Relaxed point defects in FeV2N3 (P-6m2)

Each is one defect in a periodic cell, named by the atoms that it adds and removes. Nearby atoms may have rearranged, and its site needn't be the most stable one. Unless it was free, the lattice is the bulk crystal's, which may come from another functional.

One N vacancy (Fe18N53V36), relaxed in r2SCAN:
107
Lattice="-8.2364 0 0 4.1182 -7.133 0 0 0 15.5664" pbc="T T T"
N -0.056 -6.327 0
N 2.802 -6.327 0
N -4.102 -4.018 0
N -1.389 -4.018 0
N 1.373 -3.963 0
N -2.745 -1.585 0
N -5.531 -1.543 0
N 0.04 -1.543 0
Fe 1.373 -7.124 1.249
Fe 0.02 -4.744 1.249
Fe 2.726 -4.744 1.249
Fe -4.126 -2.382 1.249
Fe -1.365 -2.382 1.249
Fe 1.373 -2.4 1.249
Fe -2.745 -4.753 1.259
Fe -5.489 -0.001 1.259
Fe -0.002 -0.001 1.259
N -4.119 -5.547 2.594
N -1.372 -5.547 2.594
N 1.373 -5.537 2.599
N -5.5 -3.176 2.599
N -2.745 -3.164 2.62
N 0.01 -3.176 2.599
N -6.864 -0.794 2.594
N -4.113 -0.796 2.62
N -1.378 -0.796 2.62
V -5.488 -4.757 3.824
V -2.745 -4.756 3.823
V -0.003 -4.757 3.824
V -6.864 -2.374 3.824
V -4.118 -2.377 3.825
V -1.373 -2.377 3.825
V -5.491 0 3.823
V -2.745 -0.001 3.825
V 0 0 3.823
N -4.118 -5.548 5.167
N -1.373 -5.548 5.167
N 1.373 -5.547 5.166
N -5.492 -3.171 5.166
N -2.745 -3.171 5.173
N 0.001 -3.171 5.166
N -6.864 -0.793 5.167
N -4.119 -0.792 5.173
N -1.372 -0.792 5.173
V -2.745 -4.755 6.467
V 0 -4.755 6.466
V 2.745 -4.755 6.466
V -4.119 -2.378 6.468
V -1.372 -2.378 6.468
V 1.373 -2.378 6.466
V -5.491 0 6.467
V -2.745 0.001 6.468
V 0 0 6.467
N -4.119 -5.548 7.783
N -1.372 -5.548 7.783
N 1.373 -5.547 7.783
N -5.491 -3.17 7.783
N -2.745 -3.17 7.783
N 0 -3.17 7.783
N -6.864 -0.793 7.783
N -4.118 -0.793 7.783
N -1.373 -0.793 7.783
V -2.745 -4.755 9.099
V 0 -4.755 9.1
V 2.745 -4.755 9.1
V -4.119 -2.378 9.098
V -1.372 -2.378 9.098
V 1.373 -2.378 9.1
V -5.491 0 9.099
V -2.745 0.001 9.098
V 0 0 9.099
N -4.118 -5.548 10.399
N -1.373 -5.548 10.399
N 1.373 -5.547 10.4
N -5.492 -3.171 10.4
N -2.745 -3.171 10.393
N 0.001 -3.171 10.4
N -6.864 -0.793 10.399
N -4.119 -0.792 10.393
N -1.372 -0.792 10.393
V -5.488 -4.757 11.742
V -2.745 -4.756 11.744
V -0.003 -4.757 11.742
V -6.864 -2.374 11.742
V -4.118 -2.377 11.741
V -1.373 -2.377 11.741
V -5.491 0 11.744
V -2.745 -0.001 11.741
V 0 0 11.744
N -2.745 -3.164 12.947
N -4.113 -0.796 12.947
N -1.378 -0.796 12.947
N -4.119 -5.547 12.972
N -1.372 -5.547 12.972
N 1.373 -5.537 12.967
N -5.5 -3.176 12.967
N 0.009 -3.176 12.967
N -6.864 -0.794 12.972
Fe 1.373 -7.124 14.318
Fe -2.745 -4.754 14.307
Fe 0.02 -4.744 14.317
Fe 2.726 -4.744 14.317
Fe -4.126 -2.382 14.318
Fe -1.365 -2.382 14.318
Fe 1.373 -2.401 14.317
Fe -5.49 -0.001 14.307
Fe -0.001 -0.001 14.307
